Relaxed crystal structures

AlPO4 (C2221), relaxed in r2SCAN+U:
{"group": "C222_1", "cell": {"a": 7.108, "b": 7.097, "c": 6.996}, "sites": [["Al", "4b", 0, 0.1973, 0.25], ["P", "4a", 0.3044, 0, 0], ["O", "8c", 0.1828, 0.0542, 0.1715], ["O", "8c", 0.4288, 0.1662, 0.9432]]}

AlPO4 (P63mc), relaxed in r2SCAN+U:
{"group": "P6_3mc", "cell": {"a": 5.299, "c": 8.642}, "sites": [["Al", "2b", "1/3", "2/3", 0.0625], ["P", "2b", "1/3", "2/3", 0.4378], ["O", "2b", "1/3", "2/3", 0.2621], ["O", "6c", 0.5106, 0.4894, 0.9963]]}

SbPO4 (P21/m), relaxed in r2SCAN+U:
{"group": "P2_1/m", "cell": {"a": 5.176, "b": 6.78, "c": 4.798, "beta": 95.12}, "sites": [["Sb", "2e", 0.1839, 0.25, 0.2043], ["P", "2e", 0.6077, 0.25, 0.7259], ["O", "2e", 0.3324, 0.25, 0.8341], ["O", "2e", 0.5492, 0.25, 0.4024], ["O", "4f", 0.7659, 0.0696, 0.8227]]}

InPO4 (Cmcm), relaxed in r2SCAN+U:
{"group": "Cmcm", "cell": {"a": 5.334, "b": 8.029, "c": 6.813}, "sites": [["In", "4a", 0, 0, 0], ["P", "4c", 0, 0.3528, 0.25], ["O", "8f", 0, 0.2537, 0.0609], ["O", "8g", 0.2389, 0.4666, 0.25]]}

In3PO4 (R3), relaxed in r2SCAN+U:
{"group": "R3", "cell": {"a": 7.622, "c": 8.503}, "sites": [["In", "9b", 0.1922, 0.356, 0.2242], ["P", "3a", 0, 0, -0.0207], ["O", "3a", 0, 0, 0.1669], ["O", "9b", 0.7779, 0.9146, 0.9298]]}

ZrP2O7 (R-3), relaxed in r2SCAN+U:
{"group": "R-3", "cell": {"a": 5.377, "c": 19.121}, "sites": [["Zr", "3a", 0, 0, 0], ["P", "6c", 0, 0, 0.418], ["O", "3b", 0, 0, 0.5], ["O", "18f", 0.2302, 0.3604, 0.0621]]}

ZrVO3(PO4) (R3), relaxed in r2SCAN+U:
{"group": "R3", "cell": {"a": 5.455, "c": 20.346}, "sites": [["Zr", "3a", 0, 0, 0], ["P", "3a", 0, 0, 0.4106], ["O", "3a", 0, 0, 0.4868], ["V", "3a", 0, 0, 0.5751], ["O", "9b", 0.2291, 0.3642, 0.0545], ["O", "9b", 0.7638, 0.6576, 0.9369]]}

ScMoO3(PO4) (R3), relaxed in r2SCAN+U:
{"group": "R3", "cell": {"a": 5.44, "c": 20.581}, "sites": [["Sc", "3a", 0, 0, 0], ["P", "3a", 0, 0, 0.4004], ["O", "3a", 0, 0, 0.4783], ["Mo", "3a", 0, 0, 0.5683], ["O", "9b", 0.2513, 0.3669, 0.0475], ["O", "9b", 0.749, 0.6651, 0.9308]]}

NbO(PO4) (P4/n), relaxed in r2SCAN+U:
{"group": "P4/n", "origin": 2, "cell": {"a": 6.419, "c": 4.103}, "sites": [["Nb", "2c", 0.25, 0.25, 0.2187], ["P", "2b", 0.25, 0.75, 0.5], ["O", "2c", 0.25, 0.25, 0.7902], ["O", "8g", 0.27, 0.5561, 0.286]]}

In2P2O7 (R-3), relaxed in r2SCAN+U:
{"group": "R-3", "cell": {"a": 5.219, "c": 25.946}, "sites": [["In", "6c", 0, 0, 0.4474], ["P", "6c", 0, 0, 0.0606], ["O", "3a", 0, 0, 0], ["O", "18f", 0.2705, 0.2865, 0.0774]]}

ZrVO3(PO4) (R3m), relaxed in r2SCAN+U:
{"group": "R3m", "cell": {"a": 5.552, "c": 20.336}, "sites": [["Zr", "3a", 0, 0, 0], ["P", "3a", 0, 0, 0.4096], ["O", "3a", 0, 0, 0.4858], ["V", "3a", 0, 0, 0.5742], ["O", "9b", 0.1823, 0.3646, 0.0536], ["O", "9b", 0.8299, 0.6598, 0.9361]]}
